Relaxed surfaces of MgPPt4 (P4/mmm)

Miller indices refer to the conventional cell with roughly a = 3.9 Å, c = 12.6 Å. A slab's termination, or an adsorbate's site, needn't be the most stable one. Unless it was free, the lattice is the bulk crystal's, which may come from another functional.

A (001) slab (2 Mg, 2 P and 8 Pt atoms), relaxed in r2SCAN:
12
Lattice="3.952 0 0 0 3.952 0 0 0 24.7739" pbc="T T F"
P 0 0 7.164
Pt 1.976 0 8.368
Pt 0 1.976 8.368
Pt 1.976 1.976 10.411
Mg 0 0 10.525
Pt 1.976 0 12.387
Pt 0 1.976 12.387
Mg 0 0 14.249
Pt 1.976 1.976 14.363
Pt 1.976 0 16.406
Pt 0 1.976 16.406
P 0 0 17.61
